Relaxed structures from a DFT study of an adlayer of (CH3)3CN on Si-terminated hexagonal MoSi2(10-11)

They can include metastable forms and reference structures, such as a clean host or a free molecule. Learned potentials proposed many of the starting structures, and made any amorphous part.

A slab (C4H9Mo30NSi70), relaxed in rev-vdW-DF2 with the first 45 atoms held:
114
Lattice="13.8718 0 0 -5.2924 12.8226 0 0 0 25" pbc="T T F"
Si 7.802 1.327 6.018
Si 2.546 1.763 6
Si 3.97 3.891 6.018
Si -1.287 4.328 6
Si 0.137 6.456 6.018
Si 8.752 6.892 6
Si -3.696 9.02 6.018
Si 4.919 9.457 6
Si 6.343 11.585 6.018
Si 1.086 12.021 6
Si 11.927 1.24 6.596
Si 8.094 3.804 6.596
Si 4.261 6.369 6.596
Si 0.429 8.933 6.596
Si -3.404 11.498 6.596
Si 5.538 2.025 7.139
Mo 0.258 2.458 7.148
Si 1.705 4.59 7.139
Mo 10.297 5.023 7.148
Si -2.128 7.154 7.139
Mo 6.464 7.587 7.148
Si 7.911 9.719 7.139
Mo 2.631 10.152 7.148
Si 4.079 12.283 7.139
Mo -1.202 12.716 7.148
Mo 9.633 1.958 7.717
Mo 5.8 4.523 7.717
Mo 1.968 7.087 7.717
Mo -1.865 9.652 7.717
Mo 8.174 12.216 7.717
Mo 7.054 0.176 8.287
Si 1.803 0.589 8.296
Mo 3.221 2.74 8.287
Si 11.842 3.153 8.296
Mo -0.612 5.305 8.287
Si 8.009 5.718 8.296
Mo 9.427 7.869 8.287
Si 4.176 8.282 8.296
Mo 5.594 10.434 8.287
Si 0.343 10.847 8.296
Si 11.172 0.112 8.839
Si 7.34 2.676 8.839
Si 3.507 5.241 8.839
Si -0.326 7.805 8.839
Si -4.159 10.37 8.839
Si 4.675 0.879 9.42
Si 13.303 1.325 9.376
Si 0.847 3.442 9.43
Si 9.474 3.893 9.371
Si 10.894 6.009 9.435
Si 5.64 6.456 9.368
Si 7.062 8.57 9.423
Si 1.81 9.007 9.363
Si 3.237 11.122 9.428
Si -2.029 11.58 9.376
Si 8.8 0.787 10.064
Si 4.965 3.344 10.077
Si 1.123 5.912 10.089
Si -2.694 8.483 10.091
Si 7.329 11.038 10.103
Mo 11.007 1.954 10.479
Mo 7.177 4.522 10.479
Mo 3.345 7.088 10.474
Mo -0.472 9.661 10.504
Mo -4.327 12.219 10.478
Si 2.39 1.557 10.589
Si -1.435 4.121 10.595
Si 8.608 6.673 10.587
Si 4.781 9.244 10.586
Si 0.956 11.805 10.56
Mo 6.508 1.483 11.152
Mo 2.699 4.053 11.169
Mo -1.141 6.622 11.198
Mo 8.894 9.172 11.177
Mo 5.06 11.744 11.196
Mo 0.063 2.215 11.614
Mo 10.108 4.77 11.607
Mo 6.278 7.336 11.604
Mo 2.496 9.855 11.613
Mo -1.398 12.491 11.597
Si 12.553 0.136 11.843
Si 4.902 5.253 11.829
Si 1.076 7.806 11.847
Si 8.712 2.691 11.861
Si -2.764 10.376 11.857
Si 4.196 2.131 12.216
Si 0.369 4.68 12.241
Si 10.381 7.235 12.231
Si 6.565 9.81 12.244
Si 2.651 12.322 12.297
Si 1.652 0.387 12.829
Si 10.223 1.016 12.837
Si 11.701 2.953 12.827
Si 6.411 3.547 12.831
Si 7.873 5.505 12.835
Si 2.59 6.105 12.826
Si 4.067 8.013 12.818
Si 8.794 11.242 12.832
Si -1.214 8.754 12.859
Si 0.044 10.837 12.902
N 1.804 11.079 13.403
H 4.188 10.32 14.551
H 4.02 12.074 14.827
H 2.092 8.788 14.908
C 2.131 10.969 14.888
C 3.636 11.084 15.119
H 7.042 0.278 15.179
H 0.544 9.54 15.379
C 1.637 9.633 15.448
H 0.321 12.067 15.453
C 1.413 12.134 15.587
H 3.849 10.948 16.189
H 1.919 9.558 16.509
H 1.627 12.118 16.665

A slab (C4H9Mo30NSi70), relaxed in rev-vdW-DF2 with the first 45 atoms held:
114
Lattice="13.8718 0 0 -5.2924 12.8226 0 0 0 25" pbc="T T F"
Si 7.802 1.327 6.018
Si 2.546 1.763 6
Si 3.97 3.891 6.018
Si -1.287 4.328 6
Si 0.137 6.456 6.018
Si 8.752 6.892 6
Si -3.696 9.02 6.018
Si 4.919 9.457 6
Si 6.343 11.585 6.018
Si 1.086 12.021 6
Si 11.927 1.24 6.596
Si 8.094 3.804 6.596
Si 4.261 6.369 6.596
Si 0.429 8.933 6.596
Si -3.404 11.498 6.596
Si 5.538 2.025 7.139
Mo 0.258 2.458 7.148
Si 1.705 4.59 7.139
Mo 10.297 5.023 7.148
Si -2.128 7.154 7.139
Mo 6.464 7.587 7.148
Si 7.911 9.719 7.139
Mo 2.631 10.152 7.148
Si 4.079 12.283 7.139
Mo -1.202 12.716 7.148
Mo 9.633 1.958 7.717
Mo 5.8 4.523 7.717
Mo 1.968 7.087 7.717
Mo -1.865 9.652 7.717
Mo 8.174 12.216 7.717
Mo 7.054 0.176 8.287
Si 1.803 0.589 8.296
Mo 3.221 2.74 8.287
Si 11.842 3.153 8.296
Mo -0.612 5.305 8.287
Si 8.009 5.718 8.296
Mo 9.427 7.869 8.287
Si 4.176 8.282 8.296
Mo 5.594 10.434 8.287
Si 0.343 10.847 8.296
Si 11.172 0.112 8.839
Si 7.34 2.676 8.839
Si 3.507 5.241 8.839
Si -0.326 7.805 8.839
Si -4.159 10.37 8.839
Si 4.681 0.883 9.427
Si 13.304 1.326 9.373
Si 0.851 3.438 9.43
Si 9.471 3.885 9.382
Si 10.883 5.995 9.422
Si 5.645 6.455 9.374
Si 7.062 8.569 9.431
Si 1.804 9.015 9.38
Si 3.226 11.127 9.428
Si -2.022 11.588 9.374
Si 8.794 0.773 10.092
Si 4.963 3.347 10.087
Si 1.14 5.904 10.074
Si -2.703 8.452 10.073
Si 7.334 11.036 10.09
Mo 11.006 1.955 10.48
Mo 7.176 4.524 10.476
Mo 3.351 7.083 10.479
Mo -0.491 9.652 10.525
Mo -4.326 12.221 10.472
Si 2.401 1.558 10.593
Si -1.432 4.098 10.59
Si 8.61 6.682 10.593
Si 4.774 9.24 10.598
Si 0.95 11.814 10.566
Mo 6.534 1.49 11.167
Mo 2.701 4.052 11.178
Mo -1.138 6.574 11.152
Mo 8.923 9.187 11.196
Mo 5.068 11.735 11.175
Mo 0.072 2.21 11.615
Mo 10.108 4.782 11.616
Mo 6.283 7.342 11.616
Mo 2.445 9.91 11.615
Mo -1.38 12.483 11.617
Si 12.557 0.133 11.841
Si 8.73 2.698 11.827
Si 4.895 5.268 11.836
Si 1.108 7.786 11.812
Si -2.79 10.444 11.765
Si 4.201 2.12 12.241
Si 0.374 4.676 12.222
Si 6.574 9.808 12.239
Si 2.724 12.365 12.248
Si 10.412 7.23 12.27
Si -1.32 8.548 12.723
Si 1.677 0.399 12.83
Si 10.245 0.982 12.836
Si 11.695 2.944 12.835
Si 6.415 3.554 12.827
Si 7.865 5.505 12.829
Si 2.59 6.13 12.848
Si 4.044 8.073 12.831
Si 8.792 11.274 12.835
Si 0.185 10.693 12.855
N -0.541 9.438 13.961
H -0.806 7.198 15.435
H 1.449 8.383 15.445
C -0.503 9.357 15.433
H -2.317 8.151 15.546
H 1.525 10.158 15.559
H -2.214 10.685 15.679
H -0.642 11.521 15.679
C -1.264 8.101 15.868
C 0.962 9.268 15.882
C -1.168 10.613 16.013
H -1.249 8.003 16.963
H 1.024 9.202 16.979
H -1.148 10.588 17.113

A slab (C4H9Mo30NSi70), relaxed in rev-vdW-DF2 with the first 45 atoms held:
114
Lattice="13.8718 0 0 -5.2924 12.8226 0 0 0 25" pbc="T T F"
Si 7.802 1.327 6.018
Si 2.546 1.763 6
Si 3.97 3.891 6.018
Si -1.287 4.328 6
Si 0.137 6.456 6.018
Si 8.752 6.892 6
Si -3.696 9.02 6.018
Si 4.919 9.457 6
Si 6.343 11.585 6.018
Si 1.086 12.021 6
Si 11.927 1.24 6.596
Si 8.094 3.804 6.596
Si 4.261 6.369 6.596
Si 0.429 8.933 6.596
Si -3.404 11.498 6.596
Si 5.538 2.025 7.139
Mo 0.258 2.458 7.148
Si 1.705 4.59 7.139
Mo 10.297 5.023 7.148
Si -2.128 7.154 7.139
Mo 6.464 7.587 7.148
Si 7.911 9.719 7.139
Mo 2.631 10.152 7.148
Si 4.079 12.283 7.139
Mo -1.202 12.716 7.148
Mo 9.633 1.958 7.717
Mo 5.8 4.523 7.717
Mo 1.968 7.087 7.717
Mo -1.865 9.652 7.717
Mo 8.174 12.216 7.717
Mo 7.054 0.176 8.287
Si 1.803 0.589 8.296
Mo 3.221 2.74 8.287
Si 11.842 3.153 8.296
Mo -0.612 5.305 8.287
Si 8.009 5.718 8.296
Mo 9.427 7.869 8.287
Si 4.176 8.282 8.296
Mo 5.594 10.434 8.287
Si 0.343 10.847 8.296
Si 11.172 0.112 8.839
Si 7.34 2.676 8.839
Si 3.507 5.241 8.839
Si -0.326 7.805 8.839
Si -4.159 10.37 8.839
Si 4.685 0.869 9.428
Si 13.31 1.33 9.374
Si 0.848 3.448 9.427
Si 9.471 3.891 9.373
Si 10.89 6.003 9.43
Si 5.638 6.45 9.382
Si 7.05 8.56 9.422
Si 1.812 9.019 9.374
Si 3.229 11.133 9.431
Si -2.029 11.58 9.38
Si 8.794 0.778 10.09
Si 4.961 3.337 10.092
Si 1.13 5.912 10.087
Si -2.693 8.469 10.074
Si 7.335 11.017 10.073
Mo 11.006 1.963 10.472
Mo 7.173 4.519 10.48
Mo 3.343 7.089 10.476
Mo -0.482 9.648 10.479
Mo -4.324 12.216 10.525
Si 2.409 1.556 10.566
Si -1.431 4.123 10.593
Si 8.607 6.663 10.59
Si 4.777 9.247 10.593
Si 0.941 11.805 10.598
Mo 6.528 1.476 11.175
Mo 2.701 4.054 11.167
Mo -1.132 6.617 11.178
Mo 8.901 9.138 11.152
Mo 5.09 11.751 11.196
Mo 0.08 2.225 11.617
Mo 10.111 4.775 11.615
Mo 6.275 7.346 11.616
Mo 2.45 9.906 11.616
Mo -1.388 12.475 11.615
Si 12.541 0.187 11.765
Si 8.724 2.698 11.84
Si 4.898 5.263 11.827
Si 1.062 7.833 11.836
Si -2.725 10.351 11.811
Si 4.184 2.107 12.247
Si 0.368 4.685 12.241
Si 10.413 7.241 12.222
Si 2.74 12.372 12.239
Si 6.579 9.794 12.27
Si 8.718 11.113 12.723
Si 10.251 1.017 12.835
Si 11.716 2.964 12.83
Si 6.412 3.546 12.836
Si 7.862 5.509 12.835
Si 2.582 6.119 12.827
Si 4.032 8.07 12.829
Si -1.243 8.695 12.848
Si 0.211 10.637 12.831
Si 1.643 0.435 12.855
N -4.371 12 13.96
H 9.389 9.753 15.439
C -4.349 11.929 15.434
H 7.808 10.585 15.532
H -2.327 11.115 15.48
H 2.898 0.068 15.583
H 12.999 0.296 15.645
H 0.628 1.253 15.666
C 8.858 10.619 15.865
C -2.889 11.961 15.904
C 0.171 0.308 15.997
H 8.868 10.525 16.96
H -2.839 11.907 17.002
H 0.174 0.289 17.097

A slab (C4H9Mo30NSi70), relaxed in rev-vdW-DF2 with the first 45 atoms held:
114
Lattice="13.8718 0 0 -5.2924 12.8226 0 0 0 25" pbc="T T F"
Si 7.802 1.327 6.018
Si 2.546 1.763 6
Si 3.97 3.891 6.018
Si -1.287 4.328 6
Si 0.137 6.456 6.018
Si 8.752 6.892 6
Si -3.696 9.02 6.018
Si 4.919 9.457 6
Si 6.343 11.585 6.018
Si 1.086 12.021 6
Si 11.927 1.24 6.596
Si 8.094 3.804 6.596
Si 4.261 6.369 6.596
Si 0.429 8.933 6.596
Si -3.404 11.498 6.596
Si 5.538 2.025 7.139
Mo 0.258 2.458 7.148
Si 1.705 4.59 7.139
Mo 10.297 5.023 7.148
Si -2.128 7.154 7.139
Mo 6.464 7.587 7.148
Si 7.911 9.719 7.139
Mo 2.631 10.152 7.148
Si 4.079 12.283 7.139
Mo -1.202 12.716 7.148
Mo 9.633 1.958 7.717
Mo 5.8 4.523 7.717
Mo 1.968 7.087 7.717
Mo -1.865 9.652 7.717
Mo 8.174 12.216 7.717
Mo 7.054 0.176 8.287
Si 1.803 0.589 8.296
Mo 3.221 2.74 8.287
Si 11.842 3.153 8.296
Mo -0.612 5.305 8.287
Si 8.009 5.718 8.296
Mo 9.427 7.869 8.287
Si 4.176 8.282 8.296
Mo 5.594 10.434 8.287
Si 0.343 10.847 8.296
Si 11.172 0.112 8.839
Si 7.34 2.676 8.839
Si 3.507 5.241 8.839
Si -0.326 7.805 8.839
Si -4.159 10.37 8.839
Si 4.681 0.883 9.427
Si 13.303 1.326 9.373
Si 0.852 3.438 9.43
Si 9.471 3.885 9.382
Si 10.883 5.996 9.422
Si 5.644 6.455 9.374
Si 7.061 8.569 9.431
Si 1.804 9.016 9.38
Si 3.226 11.127 9.428
Si -2.022 11.587 9.374
Si 8.794 0.772 10.093
Si 4.963 3.348 10.087
Si 1.14 5.905 10.074
Si -2.704 8.453 10.074
Si 7.334 11.036 10.09
Mo 11.006 1.955 10.48
Mo 7.176 4.524 10.476
Mo 3.352 7.084 10.479
Mo -0.491 9.652 10.524
Mo -4.326 12.221 10.473
Si 2.401 1.558 10.593
Si -1.432 4.098 10.59
Si 8.61 6.682 10.593
Si 4.774 9.24 10.598
Si 0.949 11.814 10.565
Mo 6.534 1.49 11.167
Mo 2.701 4.052 11.178
Mo -1.138 6.574 11.15
Mo 8.921 9.186 11.194
Mo 5.068 11.735 11.176
Mo 0.072 2.21 11.615
Mo 10.108 4.782 11.616
Mo 6.283 7.342 11.616
Mo 2.445 9.91 11.614
Mo -1.38 12.483 11.617
Si 12.556 0.133 11.84
Si 8.73 2.698 11.827
Si 4.895 5.269 11.837
Si 1.106 7.787 11.812
Si -2.789 10.442 11.769
Si 4.201 2.12 12.241
Si 0.374 4.677 12.221
Si 6.574 9.808 12.239
Si 2.723 12.364 12.248
Si 10.413 7.23 12.271
Si -1.325 8.55 12.724
Si 1.676 0.398 12.831
Si 10.245 0.982 12.836
Si 11.695 2.944 12.835
Si 6.414 3.554 12.827
Si 7.865 5.505 12.829
Si 2.588 6.132 12.848
Si 4.043 8.073 12.832
Si 8.791 11.274 12.836
Si 0.187 10.692 12.854
N -0.52 9.428 13.957
C -0.526 9.371 15.432
H -0.104 7.235 15.463
H -1.846 7.634 15.483
H 1.635 9.095 15.533
H -2.588 10.064 15.592
H 1.114 10.798 15.632
H -1.379 11.371 15.617
C -0.854 7.937 15.858
C 0.865 9.769 15.94
C -1.589 10.346 15.96
H -0.87 7.854 16.954
H 0.897 9.727 17.038
H -1.606 10.343 17.061

A slab (C4H9Mo30NSi70), relaxed in rev-vdW-DF2 with the first 45 atoms held:
114
Lattice="13.8718 0 0 -5.2924 12.8226 0 0 0 25" pbc="T T F"
Si 7.802 1.327 6.018
Si 2.546 1.763 6
Si 3.97 3.891 6.018
Si -1.287 4.328 6
Si 0.137 6.456 6.018
Si 8.752 6.892 6
Si -3.696 9.02 6.018
Si 4.919 9.457 6
Si 6.343 11.585 6.018
Si 1.086 12.021 6
Si 11.927 1.24 6.596
Si 8.094 3.804 6.596
Si 4.261 6.369 6.596
Si 0.429 8.933 6.596
Si -3.404 11.498 6.596
Si 5.538 2.025 7.139
Mo 0.258 2.458 7.148
Si 1.705 4.59 7.139
Mo 10.297 5.023 7.148
Si -2.128 7.154 7.139
Mo 6.464 7.587 7.148
Si 7.911 9.719 7.139
Mo 2.631 10.152 7.148
Si 4.079 12.283 7.139
Mo -1.202 12.716 7.148
Mo 9.633 1.958 7.717
Mo 5.8 4.523 7.717
Mo 1.968 7.087 7.717
Mo -1.865 9.652 7.717
Mo 8.174 12.216 7.717
Mo 7.054 0.176 8.287
Si 1.803 0.589 8.296
Mo 3.221 2.74 8.287
Si 11.842 3.153 8.296
Mo -0.612 5.305 8.287
Si 8.009 5.718 8.296
Mo 9.427 7.869 8.287
Si 4.176 8.282 8.296
Mo 5.594 10.434 8.287
Si 0.343 10.847 8.296
Si 11.172 0.112 8.839
Si 7.34 2.676 8.839
Si 3.507 5.241 8.839
Si -0.326 7.805 8.839
Si -4.159 10.37 8.839
Si 4.688 0.875 9.431
Si 13.303 1.322 9.38
Si 0.853 3.433 9.428
Si 9.477 3.894 9.374
Si 10.887 6.012 9.427
Si 5.638 6.455 9.373
Si 7.058 8.567 9.43
Si 1.805 9.014 9.382
Si 3.217 11.124 9.422
Si -2.021 11.584 9.374
Si 8.794 0.759 10.074
Si 4.961 3.342 10.09
Si 1.128 5.902 10.093
Si -2.703 8.476 10.087
Si 7.346 11.034 10.074
Mo 11.008 1.958 10.524
Mo 7.173 4.527 10.473
Mo 3.34 7.084 10.48
Mo -0.49 9.653 10.476
Mo -4.314 12.213 10.479
Si 2.4 1.547 10.598
Si -1.424 4.12 10.565
Si 8.607 6.687 10.593
Si 4.774 9.227 10.59
Si 0.944 11.811 10.594
Mo 5.068 11.703 11.15
Mo 6.547 1.493 11.194
Mo 2.694 4.041 11.176
Mo -1.132 6.619 11.167
Mo 8.907 9.181 11.178
Mo 0.071 2.216 11.614
Mo 10.118 4.789 11.617
Mo 6.278 7.339 11.615
Mo 2.442 9.911 11.616
Mo -1.383 12.471 11.616
Si 12.604 0.093 11.812
Si 8.71 2.747 11.769
Si 4.891 5.262 11.84
Si 1.065 7.827 11.828
Si -2.771 10.398 11.837
Si 4.201 2.115 12.239
Si 0.349 4.67 12.248
Si 10.407 7.249 12.242
Si 6.58 9.806 12.221
Si 2.749 12.36 12.272
Si 10.174 0.858 12.725
Si 1.669 0.379 12.832
Si 6.418 3.58 12.835
Si 7.882 5.527 12.83
Si 2.579 6.111 12.836
Si 4.029 8.073 12.835
Si -1.252 8.684 12.827
Si 0.199 10.634 12.829
Si 8.794 11.261 12.848
Si 11.686 2.999 12.854
N 10.984 1.736 13.957
C 10.949 1.696 15.433
H 8.806 2.092 15.535
H 6.379 12.465 15.505
H 4.598 12.61 15.478
H 13.123 1.729 15.595
H 12.365 3.344 15.643
H 9.819 3.557 15.57
C 10.819 0.234 15.872
C 9.746 2.517 15.923
C 12.256 2.295 15.965
H 10.787 0.162 16.969
H 9.699 2.521 17.022
H 12.263 2.278 17.065

A slab (C8H18Mo30N2Si70), relaxed in rev-vdW-DF2 with the first 45 atoms held:
128
Lattice="13.8718 0 0 -5.2924 12.8226 0 0 0 25" pbc="T T F"
Si 7.802 1.327 6.018
Si 2.546 1.763 6
Si 3.97 3.891 6.018
Si -1.287 4.328 6
Si 0.137 6.456 6.018
Si 8.752 6.892 6
Si -3.696 9.02 6.018
Si 4.919 9.457 6
Si 6.343 11.585 6.018
Si 1.086 12.021 6
Si 11.927 1.24 6.596
Si 8.094 3.804 6.596
Si 4.261 6.369 6.596
Si 0.429 8.933 6.596
Si -3.404 11.498 6.596
Si 5.538 2.025 7.139
Mo 0.258 2.458 7.148
Si 1.705 4.59 7.139
Mo 10.297 5.023 7.148
Si -2.128 7.154 7.139
Mo 6.464 7.587 7.148
Si 7.911 9.719 7.139
Mo 2.631 10.152 7.148
Si 4.079 12.283 7.139
Mo -1.202 12.716 7.148
Mo 9.633 1.958 7.717
Mo 5.8 4.523 7.717
Mo 1.968 7.087 7.717
Mo -1.865 9.652 7.717
Mo 8.174 12.216 7.717
Mo 7.054 0.176 8.287
Si 1.803 0.589 8.296
Mo 3.221 2.74 8.287
Si 11.842 3.153 8.296
Mo -0.612 5.305 8.287
Si 8.009 5.718 8.296
Mo 9.427 7.869 8.287
Si 4.176 8.282 8.296
Mo 5.594 10.434 8.287
Si 0.343 10.847 8.296
Si 11.172 0.112 8.839
Si 7.34 2.676 8.839
Si 3.507 5.241 8.839
Si -0.326 7.805 8.839
Si -4.159 10.37 8.839
Si 4.683 0.88 9.414
Si 13.306 1.314 9.362
Si 0.86 3.431 9.428
Si 9.471 3.889 9.373
Si 10.886 6.013 9.424
Si 5.639 6.456 9.37
Si 7.059 8.572 9.424
Si 1.811 9.009 9.362
Si 3.241 11.128 9.434
Si -2.027 11.582 9.368
Si 8.811 0.8 10.067
Si 4.96 3.345 10.092
Si 1.132 5.921 10.06
Si -2.691 8.487 10.079
Si 7.325 11.043 10.102
Mo 11.026 1.967 10.506
Mo 7.172 4.526 10.478
Mo 3.345 7.085 10.478
Mo -0.47 9.661 10.505
Mo -4.322 12.221 10.474
Si 2.397 1.559 10.579
Si -1.422 4.123 10.56
Si 8.597 6.684 10.581
Si 4.778 9.254 10.588
Si 0.96 11.805 10.557
Mo 6.501 1.483 11.161
Mo 2.685 4.056 11.193
Mo -1.161 6.626 11.172
Mo 8.898 9.182 11.171
Mo 5.056 11.756 11.215
Mo 0.113 2.163 11.613
Mo 10.1 4.795 11.591
Mo 6.272 7.341 11.607
Mo 2.492 9.851 11.611
Mo -1.398 12.485 11.588
Si 4.894 5.256 11.834
Si -2.758 10.367 11.846
Si 12.569 0.112 11.852
Si 8.724 2.677 11.868
Si 1.062 7.795 11.862
Si 4.184 2.131 12.224
Si 10.375 7.252 12.21
Si 6.563 9.813 12.249
Si 0.278 4.633 12.292
Si 2.631 12.314 12.304
Si 1.685 0.325 12.816
Si 6.419 3.545 12.831
Si 7.865 5.512 12.831
Si 2.568 6.131 12.834
Si 4.068 8.022 12.815
Si 8.801 11.228 12.826
Si 10.269 1.074 12.864
Si 11.545 3.148 12.899
Si -1.222 8.735 12.852
Si 0.03 10.821 12.901
N -0.565 3.393 13.402
N 1.788 11.059 13.404
H 1.811 2.608 14.547
H 4.185 10.34 14.547
H 1.669 4.365 14.816
H 3.985 12.09 14.827
H -0.305 1.107 14.914
C -0.236 3.286 14.886
H 2.12 8.771 14.906
C 2.116 10.951 14.888
C 1.272 3.382 15.113
C 3.62 11.092 15.118
H 6.99 0.253 15.184
H -0.584 5.425 15.169
H 12.031 1.883 15.389
H 11.844 4.415 15.446
H 0.555 9.492 15.37
C 1.647 9.605 15.445
C -0.745 1.96 15.454
H 0.289 12.015 15.46
C -0.935 4.465 15.581
C 1.38 12.102 15.591
H 1.485 3.247 16.184
H 3.836 10.957 16.188
H -0.46 1.886 16.514
H 1.925 9.536 16.507
H -0.721 4.45 16.66
H 1.597 12.087 16.67

A slab (C8H18Mo30N2Si70), relaxed in rev-vdW-DF2 with the first 45 atoms held:
128
Lattice="13.8718 0 0 -5.2924 12.8226 0 0 0 25" pbc="T T F"
Si 7.802 1.327 6.018
Si 2.546 1.763 6
Si 3.97 3.891 6.018
Si -1.287 4.328 6
Si 0.137 6.456 6.018
Si 8.752 6.892 6
Si -3.696 9.02 6.018
Si 4.919 9.457 6
Si 6.343 11.585 6.018
Si 1.086 12.021 6
Si 11.927 1.24 6.596
Si 8.094 3.804 6.596
Si 4.261 6.369 6.596
Si 0.429 8.933 6.596
Si -3.404 11.498 6.596
Si 5.538 2.025 7.139
Mo 0.258 2.458 7.148
Si 1.705 4.59 7.139
Mo 10.297 5.023 7.148
Si -2.128 7.154 7.139
Mo 6.464 7.587 7.148
Si 7.911 9.719 7.139
Mo 2.631 10.152 7.148
Si 4.079 12.283 7.139
Mo -1.202 12.716 7.148
Mo 9.633 1.958 7.717
Mo 5.8 4.523 7.717
Mo 1.968 7.087 7.717
Mo -1.865 9.652 7.717
Mo 8.174 12.216 7.717
Mo 7.054 0.176 8.287
Si 1.803 0.589 8.296
Mo 3.221 2.74 8.287
Si 11.842 3.153 8.296
Mo -0.612 5.305 8.287
Si 8.009 5.718 8.296
Mo 9.427 7.869 8.287
Si 4.176 8.282 8.296
Mo 5.594 10.434 8.287
Si 0.343 10.847 8.296
Si 11.172 0.112 8.839
Si 7.34 2.676 8.839
Si 3.507 5.241 8.839
Si -0.326 7.805 8.839
Si -4.159 10.37 8.839
Si 4.678 0.874 9.417
Si 13.307 1.329 9.375
Si 0.845 3.449 9.427
Si 9.472 3.892 9.371
Si 10.895 6.006 9.434
Si 5.64 6.452 9.375
Si 7.058 8.562 9.417
Si 1.815 9.007 9.361
Si 3.241 11.123 9.431
Si -2.029 11.576 9.38
Si 8.799 0.787 10.067
Si 4.964 3.339 10.083
Si 1.126 5.916 10.085
Si -2.681 8.481 10.074
Si 7.329 11.022 10.086
Mo 11.006 1.961 10.474
Mo 7.174 4.519 10.481
Mo 3.348 7.09 10.474
Mo -0.462 9.659 10.502
Mo -4.327 12.219 10.525
Si 2.398 1.566 10.558
Si -1.433 4.131 10.594
Si 8.606 6.661 10.585
Si 4.78 9.252 10.586
Si 0.955 11.805 10.562
Mo 6.504 1.478 11.153
Mo 2.703 4.062 11.16
Mo -1.136 6.628 11.197
Mo 8.898 9.14 11.159
Mo 5.079 11.757 11.219
Mo 0.073 2.229 11.618
Mo 10.111 4.771 11.61
Mo 6.279 7.342 11.609
Mo 2.497 9.854 11.615
Mo -1.399 12.496 11.6
Si 12.534 0.189 11.77
Si 4.906 5.253 11.821
Si 1.08 7.805 11.842
Si -2.717 10.342 11.822
Si 8.708 2.692 11.861
Si 4.174 2.123 12.23
Si 0.367 4.686 12.244
Si 10.391 7.227 12.214
Si 6.565 9.793 12.275
Si 2.643 12.32 12.301
Si 8.731 11.104 12.715
Si 10.226 1.048 12.843
Si 11.718 2.97 12.826
Si 6.408 3.537 12.836
Si 7.866 5.498 12.839
Si 2.591 6.1 12.822
Si 4.06 8.008 12.818
Si 1.632 0.445 12.854
Si -1.2 8.755 12.871
Si 0.034 10.838 12.904
N 1.796 11.076 13.407
N -4.358 11.99 13.955
H 4.175 10.291 14.556
H 4.033 12.052 14.803
H 2.058 8.795 14.922
C 2.128 10.974 14.89
C 3.637 11.073 15.114
H 7.077 0.291 15.177
H 0.528 9.57 15.408
C -4.4 11.936 15.428
H 0.338 12.106 15.445
C 1.623 9.648 15.464
H -3.851 9.828 15.473
H 8.259 10.122 15.462
H 7.37 12.502 15.532
H -0.085 1.058 15.588
H -2.235 11.78 15.589
C 1.43 12.153 15.585
H 2.447 0.632 15.653
C 13.631 0.022 15.928
C 9.224 10.485 15.854
C -3.048 12.418 15.969
H 3.852 10.95 16.186
H 1.917 9.574 16.521
H 1.639 12.136 16.665
H 13.583 0.017 17.028
H 9.194 10.404 16.95
H -3.042 12.389 17.068
